Relaxed structures from a DFT study of a regular Zn-O bond near the interface of amorphous HfO2 on amorphous InGaZn4O7

They can include metastable forms and reference structures, such as a clean host or a free molecule. Learned potentials proposed many of the starting structures, and made any amorphous part.

A reaction's end (Ga11H2Hf40In11O158Zn44), relaxed in r2SCAN:
266
Lattice="11 0 0 0 11 0 0 0 26.5684" pbc="T T T"
O 4.282 8.64 0.116
O 7.428 2.348 0.516
O 10.963 7.058 0.512
H 7.838 3.219 0.568
O 2.939 6.44 0.642
In 1.697 2.437 0.824
O 9.795 9.409 0.933
Zn 7.333 6.993 1.125
O 6.597 8.797 1.086
Zn 0.196 10.757 1.084
Zn 5.526 1.958 1.291
O 6.176 5.418 1.339
O 1.312 4.383 1.438
O 5.278 0.066 1.489
Zn 2.814 8.305 1.477
H 7.924 1.658 1.599
O 1.868 9.927 1.657
In 7.983 10.216 1.657
Zn 4.428 5.984 1.928
O 0.115 1.547 2.103
Zn 3.426 10.963 2.122
Zn 10.214 7.815 2.172
O 8.288 1.138 2.444
O 2.868 1.832 2.457
O 8.993 4.005 2.742
Zn 7.009 4.322 2.726
O 8.48 7.138 2.741
Zn 5.527 9.009 2.746
O 5.62 3.045 2.832
Ga 9.618 2.324 2.924
O 4.181 7.701 2.897
Zn 1.516 5.08 3.181
O 3.502 5.329 3.591
O 0.19 6.454 3.642
Zn 1.259 1.702 3.718
O 7.061 9.887 3.669
In 3.849 3.202 3.823
O 10.288 9.126 3.957
O 4.12 10.433 3.973
In 9.095 5.684 4.139
Zn 5.843 0.261 4.404
O 1.801 3.452 4.448
Ga 3.625 6.937 4.646
O 2.237 8.299 4.624
O 10.138 1.817 4.654
O 7.164 4.831 4.654
Zn 8.294 8.785 4.681
Ga 0.452 7.906 4.768
Zn 10.262 10.888 4.766
O 1.414 0.246 5.113
O 5.046 1.99 5.141
Ga 2.848 9.959 5.165
Zn 6.432 3.293 5.475
O 8.325 7.162 5.693
O 5.106 7.339 5.682
Zn 1.113 4.65 5.899
O 10.114 4.934 5.869
Zn 6.573 6.097 6.099
O 8.953 10.31 6.119
Zn 9.638 3.046 6.174
O 2.471 6.048 6.225
O 6.085 10.789 6.4
Ga 1.243 1.349 6.636
O 0.154 7.875 6.582
O 7.837 2.372 6.737
Zn 5.423 8.928 6.738
Zn 4.741 1.204 6.854
O 5.393 4.466 6.867
O 3.383 9.473 6.9
Ga 7.762 0.454 6.954
O 0.558 3.004 6.955
In 9.512 6.548 7.344
O 2.895 1.11 7.431
Zn 10.331 9.528 7.417
Zn 3.765 5.266 7.499
Zn 2.039 7.649 7.541
O 0.087 0.345 7.674
O 7.669 5.497 7.973
O 6.394 8.313 8.347
In 6.621 3.634 8.418
O 5.279 1.996 8.545
Ga 2.705 10.451 8.476
Zn 0.699 3.883 8.745
O 10.735 5.557 8.738
O 7.747 0.25 8.765
O 3.511 6.91 8.826
O 9.453 8.371 8.763
O 1.431 9.127 8.77
O 2.66 4.149 8.889
Zn 3.348 2.35 9.217
Ga 0.256 0.932 9.43
Zn 4.678 8.355 9.455
In 6.772 6.453 9.601
O 4.22 10.243 9.608
Zn 5.778 0.533 9.682
O 2.057 0.773 9.836
O 10.697 2.604 9.812
In 7.758 9.332 9.805
O 5.371 4.898 10.011
In 10.992 8.959 10.346
Zn 8.307 1.352 10.43
O 7.394 3.116 10.404
In 3.318 5.527 10.449
O 10.128 10.89 10.388
Ga 10.319 5.926 10.466
O 8.465 6.131 10.867
O 6.092 7.999 10.855
O 4.095 2.098 11.046
O 0.599 7.107 11.045
O 6.954 10.975 11.117
Zn 5.596 3.362 11.36
O 8.986 8.868 11.506
In 3.327 10.993 11.543
Zn 8.44 4.276 11.621
O 10.438 4.557 11.718
Zn 10.78 2.631 11.775
O 1.586 9.785 11.9
O 2.3 4.609 12.058
O 3.74 6.911 12.073
Zn 2.093 7.957 12.179
O 9.095 1.608 12.299
Zn 9.42 10.636 12.264
Zn 2.749 2.68 12.384
Zn 8.313 7.395 12.541
Ga 5.189 7.971 12.576
O 4.731 9.758 12.564
O 1.032 1.815 12.956
Zn 6.387 10.797 12.963
O 5.144 4.033 13.144
Zn 0.576 5.458 13.07
O 6.568 7.051 13.412
O 3.714 0.94 13.465
O 8.17 4.115 13.533
Zn 3.486 5.125 13.608
Zn 1.041 10.878 13.697
O 6.533 1.637 13.776
O 1.397 7.129 13.768
Ga 8.266 2.285 13.863
O 9.568 6.668 13.854
O 10.215 9.978 13.896
Zn 6.473 5.109 13.962
Zn 10.749 8.126 14.343
O 7.176 9.612 14.3
O 2.947 3.217 14.362
O 10.929 4.263 14.606
Zn 4.087 10.28 14.612
Hf 4.799 2.255 14.679
O 4.533 8.235 14.701
O 2.186 9.737 14.856
Hf 1.137 2.699 14.981
O 9.304 1.531 15.18
Hf 9.265 5.254 15.298
O 3.099 5.775 15.413
Hf 2.592 7.736 15.409
Hf 8.76 10.321 15.411
Hf 6.52 7.868 15.54
O 0.972 0.863 15.599
O 7.25 5.912 15.591
O 4.768 0.713 16.022
O 5.079 3.802 16.009
O 8.476 8.352 16.127
O 8.157 3.765 16.179
O 0.66 7.947 16.15
O 7.553 0.449 16.588
O 10.267 9.995 16.674
O 1.854 3.314 16.785
Hf 1.322 10.279 16.869
O 5.358 6.596 16.997
O 5.876 9.121 17.031
Hf 3.362 4.676 17.114
O 9.79 6.029 17.052
Hf 8.72 2.103 17.203
O 2.927 8.812 17.155
Hf 6.579 4.725 17.343
Hf 10.144 8.005 17.501
Hf 5.835 0.093 17.689
O 10.256 3.529 17.95
O 1.917 0.711 18.089
Hf 4.465 7.952 18.188
O 10.108 1.048 18.312
O 7.182 2.846 18.27
O 2.946 6.277 18.311
Hf 0.873 2.321 18.501
O 4.859 4.3 18.468
O 7.673 5.842 18.688
O 0.433 9.326 18.657
O 8.778 8.675 18.939
O 4.702 9.908 18.995
O 7.426 0.272 19.07
Hf 9.572 5.131 19.104
O 5.072 1.511 19.221
O 2.266 3.848 19.184
O 0.17 6.734 19.176
Hf 9.31 10.636 19.58
O 5.594 7.407 19.835
Hf 4.141 3.268 20.055
Hf 1.774 5.705 20.061
O 8.667 3.605 20.202
Hf 7.171 2.024 20.32
Hf 7.63 7.677 20.26
O 0.56 2.033 20.491
Hf 1.089 8.9 20.455
Hf 4.356 0.02 20.591
O 2.389 10.409 20.634
O 10.896 4.696 20.718
O 2.687 7.59 20.651
O 8.934 1.122 20.873
O 8.912 6.376 20.907
O 5.854 3.481 21.043
O 10.824 10.409 21.053
O 3.314 1.74 21.16
O 3.493 4.981 21.201
O 8.3 9.546 21.308
O 6.12 0.591 21.53
Hf 9.911 2.794 21.549
Hf 4.661 7.392 21.691
Hf 1.548 0.856 21.854
O 4.74 9.454 21.873
O 10.913 7.981 22.009
O 6.705 7.95 22.138
O 1.353 5.92 22.301
Hf 10.167 5.937 22.436
O 7.89 2.719 22.49
O 5.669 5.906 22.707
Hf 6.667 10.007 22.666
O 1.615 3.121 22.851
Hf 6.471 4.072 22.923
Hf 9.859 10 22.896
O 10.802 1.136 23.002
O 1.496 9.729 22.983
Hf 2.813 4.582 23.107
O 10.259 3.983 23.187
O 8.232 5.549 23.439
O 3.529 7.391 23.368
Hf 1.49 7.707 23.43
O 8.218 0.015 23.572
O 4.518 3.456 23.564
O 2.477 0.929 23.737
O 8.765 8.38 23.811
Hf 7.07 7.125 24.119
O 10.891 6.773 24.415
O 5.693 0.776 24.526
Hf 0.378 2.543 24.508
O 6.016 8.958 24.468
Hf 3.985 1.903 24.842
Zn 8.999 4.196 24.803
O 2.388 5.704 24.794
O 10.711 9.763 24.789
O 7.027 3.574 24.881
Hf 7.674 1.447 24.981
Hf 1.794 10.451 24.965
O 9.47 2.151 25.109
O 5.565 6.213 25.315
O 2.056 8.443 25.27
O 2.206 3.02 25.45
Hf 3.828 7.181 25.451
Hf 9.843 8.119 25.633
O 10.797 4.206 25.706
O 3.574 0.08 25.869
O 8.165 7.045 25.924
O 0.809 0.897 26.073
Hf 5.507 10.149 26.131
Zn 5.786 4.45 26.18
O 7.458 10.923 26.29
Hf 1.06 5.566 26.383
O 4.625 2.908 26.462

A reaction's end (Ga11H2Hf40In11O158Zn44), relaxed in r2SCAN:
266
Lattice="11 0 0 0 11 0 0 0 26.5684" pbc="T T T"
O 4.399 8.622 0.116
H 8.718 3.091 0.203
O 8.433 4.02 0.321
O 2.96 6.489 0.64
O 10.933 7.112 0.569
In 1.5 2.559 0.814
O 6.776 8.991 0.917
O 9.726 9.515 0.903
Zn 7.325 7.131 1.125
Zn 0.151 10.821 1.066
H 8.838 4.288 1.203
Zn 5.904 1.814 1.424
O 6.171 5.569 1.362
Zn 2.865 8.393 1.41
O 1.871 9.996 1.446
O 1.29 4.509 1.465
O 5.188 10.994 1.519
In 7.99 10.539 1.571
O 10.874 1.614 2.047
Zn 4.414 6.05 1.954
Zn 3.338 0.084 2.124
Zn 10.16 7.946 2.19
O 7.84 1.474 2.296
O 2.649 1.892 2.448
Zn 5.543 9.17 2.509
O 5.45 3.22 2.643
O 8.952 4.135 2.78
Zn 6.897 4.432 2.773
O 8.424 7.262 2.798
Ga 9.321 2.342 2.876
O 4.232 7.834 2.863
Zn 1.475 5.189 3.215
O 3.46 5.44 3.607
O 7.056 9.988 3.581
Zn 1.029 1.847 3.703
In 3.748 3.234 3.74
O 0.125 6.52 3.672
O 10.273 9.186 3.926
O 3.994 10.61 3.993
In 9.055 5.766 4.179
Zn 5.79 0.266 4.379
O 1.73 3.539 4.443
Zn 8.215 8.742 4.49
O 9.977 1.875 4.581
Ga 3.639 7.073 4.589
O 2.206 8.374 4.582
O 7.113 4.9 4.676
Ga 0.422 7.971 4.778
Zn 10.177 10.939 4.756
O 1.291 0.321 5.091
O 5.021 2.078 5.057
Ga 2.76 10.053 5.166
Zn 6.362 3.375 5.499
O 8.279 7.237 5.698
O 5.064 7.405 5.704
Zn 1.058 4.71 5.921
O 10.057 4.987 5.898
Zn 6.531 6.169 6.135
O 8.896 10.389 6.112
Zn 9.57 3.096 6.152
O 2.386 6.11 6.274
O 6.021 10.86 6.38
Ga 1.192 1.379 6.641
O 0.102 7.954 6.583
O 7.777 2.436 6.747
Zn 5.375 9.002 6.75
Zn 4.682 1.304 6.783
Ga 7.699 0.515 6.942
O 0.479 3.025 6.937
O 5.354 4.525 6.893
O 3.318 9.523 6.883
O 2.856 1.153 7.408
In 9.474 6.604 7.354
Zn 10.218 9.583 7.384
Zn 3.71 5.316 7.485
Zn 1.996 7.676 7.555
O 0.092 0.336 7.697
O 7.632 5.55 7.98
In 6.588 3.671 8.428
O 6.355 8.357 8.352
O 5.241 2.032 8.509
Ga 2.676 10.48 8.466
Zn 0.656 3.908 8.732
O 10.698 5.589 8.744
O 7.711 0.284 8.754
O 3.499 6.921 8.849
O 9.414 8.408 8.761
O 1.456 9.119 8.821
O 2.618 4.166 8.89
Zn 3.325 2.376 9.211
Ga 0.242 0.947 9.44
Zn 4.644 8.377 9.461
Zn 5.753 0.565 9.639
In 6.742 6.478 9.622
O 4.204 10.27 9.595
O 2.045 0.794 9.833
O 10.679 2.619 9.814
In 7.717 9.361 9.806
O 5.355 4.908 10.033
In 10.967 8.965 10.325
Zn 8.281 1.367 10.43
O 7.377 3.133 10.407
O 10.111 10.898 10.387
In 3.299 5.529 10.452
Ga 10.293 5.935 10.478
O 8.44 6.137 10.883
O 6.059 8.017 10.866
O 4.085 2.109 11.037
O 6.914 -0.001 11.101
O 0.559 7.126 11.069
Zn 5.582 3.366 11.367
O 8.951 8.881 11.503
In 3.33 10.997 11.53
Zn 8.423 4.282 11.637
O 10.423 4.564 11.726
Zn 10.77 2.639 11.776
O 1.587 9.8 11.913
O 2.292 4.604 12.07
O 3.721 6.904 12.091
Zn 2.076 7.964 12.177
O 9.085 1.61 12.296
Zn 9.42 10.641 12.254
Zn 2.744 2.676 12.391
Zn 8.308 7.404 12.554
Ga 5.171 7.961 12.592
O 4.716 9.754 12.583
O 1.02 1.824 12.963
Zn 6.385 10.788 12.951
Zn 0.571 5.452 13.074
O 5.141 4.021 13.162
O 6.559 7.028 13.415
O 3.705 0.949 13.453
O 8.177 4.109 13.555
Zn 3.482 5.124 13.613
Zn 1.05 10.87 13.691
O 6.538 1.625 13.781
O 1.397 7.119 13.773
Ga 8.271 2.278 13.87
O 9.559 6.664 13.871
O 10.217 9.972 13.879
Zn 6.479 5.091 13.974
Zn 10.752 8.122 14.334
O 7.175 9.587 14.277
O 2.946 3.214 14.384
O 10.933 4.265 14.625
Zn 4.081 10.27 14.598
Hf 4.801 2.243 14.675
O 4.53 8.208 14.703
O 2.19 9.723 14.869
Hf 1.135 2.691 14.984
O 9.324 1.524 15.177
Hf 9.278 5.253 15.327
O 3.108 5.758 15.434
Hf 2.589 7.716 15.414
Hf 8.752 10.316 15.378
Hf 6.518 7.842 15.53
O 0.987 0.851 15.598
O 7.262 5.889 15.606
O 4.764 0.686 16.007
O 5.096 3.768 16.031
O 8.476 8.336 16.11
O 8.193 3.75 16.212
O 0.657 7.933 16.152
O 7.537 0.457 16.537
O 10.258 9.983 16.63
O 1.839 3.303 16.803
Hf 1.318 10.268 16.864
O 5.377 6.566 17.008
O 5.878 9.098 17.01
Hf 3.38 4.638 17.122
O 9.815 6.012 17.103
Hf 8.733 2.064 17.214
O 2.913 8.771 17.176
Hf 6.6 4.705 17.368
Hf 10.116 8.008 17.472
Hf 5.841 0.067 17.662
O 10.251 3.506 18.046
O 1.946 0.683 18.088
Hf 4.474 7.918 18.188
O 10.152 1.016 18.281
O 7.232 2.844 18.311
O 2.97 6.23 18.326
Hf 0.898 2.288 18.514
O 4.88 4.266 18.491
O 0.361 9.358 18.645
O 7.687 5.802 18.728
O 8.761 8.641 18.914
O 7.483 0.264 19.003
O 4.715 9.873 18.964
O 5.074 1.476 19.192
O 2.299 3.799 19.208
Hf 9.572 5.102 19.172
O 0.246 6.793 19.286
Hf 9.353 10.59 19.561
O 5.624 7.402 19.834
Hf 4.17 3.214 20.071
Hf 1.822 5.66 20.088
Hf 7.207 1.97 20.303
O 8.653 3.621 20.342
Hf 7.655 7.67 20.289
Hf 1.072 8.782 20.394
O 0.605 1.982 20.508
O 2.728 7.547 20.646
O 2.386 10.31 20.612
Hf 4.345 10.965 20.556
O 10.933 4.664 20.748
O 8.986 1.107 20.822
O 8.952 6.373 20.953
O 5.889 3.402 21.062
O 10.861 10.331 21.051
O 3.319 1.667 21.169
O 3.538 4.958 21.213
O 8.332 9.495 21.273
O 6.152 0.511 21.428
Hf 9.987 2.74 21.571
Hf 4.68 7.349 21.677
Hf 1.566 0.744 21.865
O 4.722 9.421 21.863
O 10.959 7.954 22.054
O 6.708 7.946 22.162
O 1.391 5.906 22.331
Hf 10.205 5.893 22.476
O 7.871 2.522 22.593
O 5.713 5.87 22.68
Hf 6.6 10.002 22.682
O 1.643 3.149 22.884
Hf 6.497 4.038 22.927
Hf 9.91 9.848 22.863
O 10.798 1.129 22.968
O 1.545 9.713 23.036
Hf 2.87 4.572 23.137
O 10.268 3.942 23.217
O 3.586 7.382 23.381
O 4.551 3.422 23.541
O 8.257 5.461 23.489
Hf 1.551 7.69 23.467
O 8.281 10.857 23.529
O 2.39 0.948 23.787
O 8.862 8.23 23.771
Hf 7.106 7.069 24.111
O 5.72 0.578 24.231
Hf 0.486 2.466 24.5
O 10.966 6.716 24.501
O 6.069 8.889 24.499
Hf 7.731 1.494 24.576
O 6.983 3.442 24.818
O 2.48 5.69 24.819
O 10.736 9.718 24.79
Hf 4.081 1.88 24.862
Zn 9.105 4.241 24.913
Hf 1.827 10.429 25.031
O 9.476 2.161 25.165
O 5.624 6.111 25.299
O 2.112 8.401 25.307
O 2.4 2.922 25.512
Hf 3.937 7.16 25.453
O 0.074 4.11 25.716
Hf 9.852 8.107 25.657
O 3.661 0.029 25.788
O 8.174 7.049 25.931
O 0.804 0.916 26.061
Hf 5.567 10.192 26.051
O 7.287 0.417 26.3
Zn 6.003 4.377 26.297
O 5.047 2.634 26.428
Hf 1.113 5.681 26.381

A reaction's end (Ga11H2Hf40In11O158Zn44), relaxed in r2SCAN:
266
Lattice="11 0 0 0 11 0 0 0 26.5684" pbc="T T T"
O 4.346 8.663 0.074
H 8.051 2.879 0.317
O 2.932 6.492 0.639
O 10.951 7.117 0.562
In 1.802 2.508 0.766
O 7.303 3.01 0.917
O 9.762 9.516 0.927
O 6.7 8.948 0.953
Zn 0.184 10.843 1.071
Zn 7.336 7.11 1.157
Zn 5.474 1.976 1.34
O 1.358 4.429 1.396
O 6.167 5.577 1.386
Zn 2.841 8.369 1.423
O 5.258 0.072 1.497
O 1.872 9.984 1.542
In 7.975 10.459 1.56
H 7.79 1.967 1.837
Zn 4.423 6.053 1.956
Zn 3.398 0.002 2.145
O 0.151 1.613 2.066
Zn 10.21 7.945 2.2
O 2.882 1.887 2.443
O 8.273 1.327 2.478
Zn 7.115 4.313 2.584
Zn 5.553 9.132 2.598
O 5.554 3.18 2.812
O 9.163 4.136 2.79
O 8.466 7.285 2.803
Ga 9.703 2.436 2.915
O 4.214 7.822 2.86
Zn 1.483 5.135 3.155
O 3.459 5.438 3.593
O 0.186 6.514 3.648
O 7.079 9.985 3.581
Zn 1.28 1.742 3.704
In 3.833 3.29 3.842
O 10.323 9.18 3.94
O 4.09 10.521 3.983
In 9.105 5.749 4.158
Zn 5.839 0.281 4.406
O 1.792 3.514 4.428
Zn 8.266 8.738 4.491
O 10.174 1.863 4.639
O 7.179 4.867 4.587
Ga 3.646 7.039 4.61
O 2.246 8.359 4.614
Zn 10.237 10.936 4.75
Ga 0.465 7.952 4.779
O 1.415 0.292 5.107
O 5.057 2.037 5.124
Ga 2.849 10.015 5.185
Zn 6.446 3.341 5.404
O 8.315 7.217 5.688
O 5.114 7.387 5.667
Zn 1.114 4.698 5.905
O 10.12 4.982 5.893
Zn 6.573 6.121 6.046
O 8.945 10.37 6.098
Zn 9.643 3.09 6.155
O 2.454 6.094 6.257
O 6.081 10.828 6.393
Ga 1.24 1.373 6.638
O 0.145 7.926 6.585
O 7.839 2.416 6.723
Zn 5.442 8.964 6.738
Zn 4.738 1.258 6.835
O 5.404 4.508 6.841
Ga 7.758 0.498 6.941
O 0.559 3.03 6.949
O 3.395 9.507 6.903
In 9.508 6.583 7.343
O 2.897 1.139 7.432
Zn 10.27 9.566 7.376
Zn 3.774 5.3 7.487
Zn 2.034 7.657 7.556
O 0.118 0.339 7.683
O 7.678 5.521 7.974
In 6.638 3.653 8.384
O 6.397 8.34 8.352
O 5.285 2.028 8.535
Ga 2.715 10.47 8.474
Zn 0.701 3.907 8.737
O 10.736 5.583 8.742
O 7.749 0.277 8.756
O 3.533 6.915 8.84
O 9.45 8.403 8.754
O 1.482 9.117 8.805
O 2.665 4.164 8.889
Zn 3.353 2.367 9.214
Ga 0.268 0.942 9.432
Zn 4.679 8.373 9.451
In 6.77 6.464 9.596
O 4.235 10.264 9.609
Zn 5.785 0.559 9.663
O 2.067 0.782 9.842
O 10.712 2.615 9.81
In 7.753 9.352 9.8
O 5.38 4.904 10.016
In 10.993 8.964 10.319
Zn 8.311 1.362 10.425
O 7.401 3.124 10.393
O 10.138 10.899 10.389
In 3.33 5.526 10.451
Ga 10.316 5.93 10.47
O 8.463 6.134 10.871
O 6.088 8.003 10.857
O 4.102 2.102 11.045
O 0.582 7.122 11.056
O 6.951 10.986 11.11
Zn 5.602 3.366 11.347
O 8.98 8.876 11.501
In 3.341 10.992 11.535
Zn 8.44 4.275 11.618
O 10.438 4.557 11.72
Zn 10.785 2.631 11.772
O 1.598 9.791 11.912
O 2.306 4.602 12.066
O 3.738 6.903 12.088
Zn 2.088 7.953 12.168
O 9.101 1.605 12.299
Zn 9.434 10.635 12.259
Zn 2.754 2.674 12.385
Zn 8.318 7.397 12.533
Ga 5.191 7.962 12.569
O 4.735 9.752 12.58
O 1.032 1.811 12.962
Zn 6.4 10.785 12.956
Zn 0.584 5.44 13.069
O 5.146 4.016 13.153
O 6.572 7.041 13.41
O 3.713 0.939 13.463
O 8.175 4.102 13.537
Zn 3.486 5.112 13.621
Zn 1.05 10.864 13.689
O 6.539 1.621 13.786
O 1.399 7.112 13.76
Ga 8.271 2.271 13.865
Zn 6.479 5.101 13.946
O 9.559 6.656 13.857
O 10.218 9.966 13.896
Zn 10.748 8.109 14.332
O 7.178 9.595 14.301
O 2.948 3.208 14.377
O 10.929 4.248 14.614
Zn 4.086 10.265 14.599
Hf 4.801 2.242 14.679
O 4.535 8.212 14.708
O 2.187 9.725 14.864
Hf 1.137 2.679 14.979
O 9.31 1.515 15.184
Hf 9.259 5.236 15.293
O 3.096 5.753 15.44
Hf 2.592 7.715 15.392
Hf 8.763 10.301 15.409
Hf 6.524 7.848 15.53
O 0.973 0.848 15.614
O 7.243 5.887 15.591
O 4.764 0.689 16.017
O 5.075 3.77 16.041
O 0.657 7.916 16.14
O 8.479 8.324 16.116
O 8.159 3.742 16.192
O 7.544 0.435 16.576
O 10.265 9.96 16.676
O 1.834 3.296 16.798
Hf 1.319 10.245 16.865
O 5.363 6.564 17.006
O 5.882 9.094 17.032
Hf 3.355 4.652 17.141
O 9.776 5.986 17.064
Hf 8.719 2.073 17.207
O 2.92 8.767 17.151
Hf 6.576 4.708 17.349
Hf 10.143 7.962 17.491
Hf 5.824 0.065 17.676
O 10.228 3.49 18.029
O 1.925 0.662 18.104
Hf 4.465 7.924 18.179
O 10.117 1.003 18.294
O 7.217 2.849 18.309
O 2.951 6.246 18.361
Hf 0.878 2.274 18.496
O 4.863 4.282 18.495
O 7.667 5.832 18.719
O 0.448 9.264 18.651
O 8.775 8.636 18.917
O 7.428 0.254 19.047
O 4.677 9.888 18.978
Hf 9.56 5.099 19.145
O 5.071 1.492 19.217
O 2.267 3.811 19.192
O 0.156 6.669 19.193
Hf 9.295 10.599 19.575
O 5.571 7.384 19.838
Hf 4.137 3.246 20.08
Hf 1.763 5.654 20.095
Hf 7.623 7.627 20.236
Hf 7.166 1.991 20.311
O 8.617 3.624 20.348
O 0.554 1.987 20.484
Hf 1.084 8.865 20.456
Hf 4.342 10.997 20.578
O 2.652 7.532 20.725
O 2.382 10.362 20.683
O 8.935 1.123 20.846
O 10.891 4.651 20.755
O 8.92 6.361 20.937
O 10.812 10.369 21.045
O 5.863 3.439 21.069
O 3.296 1.709 21.153
O 3.443 4.899 21.265
O 8.292 9.489 21.257
O 6.126 0.541 21.484
Hf 9.955 2.759 21.555
Hf 4.649 7.352 21.698
O 4.751 9.415 21.838
Hf 1.534 0.831 21.888
O 10.927 7.931 22.023
O 6.711 7.89 22.136
O 1.328 5.854 22.358
Hf 10.141 5.913 22.478
O 7.816 2.556 22.647
Hf 6.668 9.937 22.599
O 5.641 5.882 22.719
O 1.502 3.012 22.815
Hf 6.421 4.064 22.945
Hf 9.935 9.878 22.902
O 10.759 1.107 23.036
O 1.383 9.709 23.025
O 10.187 3.945 23.219
Hf 2.715 4.463 23.17
O 3.569 7.471 23.405
O 4.485 3.432 23.529
O 8.204 5.509 23.473
Hf 1.525 7.659 23.451
O 8.259 10.899 23.498
O 2.535 0.84 23.712
O 8.832 8.289 23.793
Hf 7.071 7.106 24.15
O 5.668 0.737 24.378
O 10.919 6.767 24.475
O 6.106 8.978 24.46
Hf 7.675 1.477 24.582
Hf 0.287 2.533 24.552
Hf 4.005 1.872 24.812
O 2.393 5.734 24.781
O 6.957 3.526 24.88
Zn 8.959 4.237 24.884
O 10.684 9.791 24.852
Hf 1.79 10.44 24.997
O 9.365 2.2 25.272
O 2.199 3.055 25.305
O 5.593 6.178 25.326
O 2.053 8.437 25.29
Hf 3.875 7.168 25.464
O 10.803 4.239 25.714
Hf 9.846 8.13 25.671
O 3.593 0.094 25.874
O 8.177 7.042 25.945
O 0.829 0.967 26.046
Hf 5.539 10.217 26.073
O 7.351 0.296 26.273
Zn 5.913 4.388 26.348
Hf 1.048 5.644 26.373
O 4.578 2.868 26.462
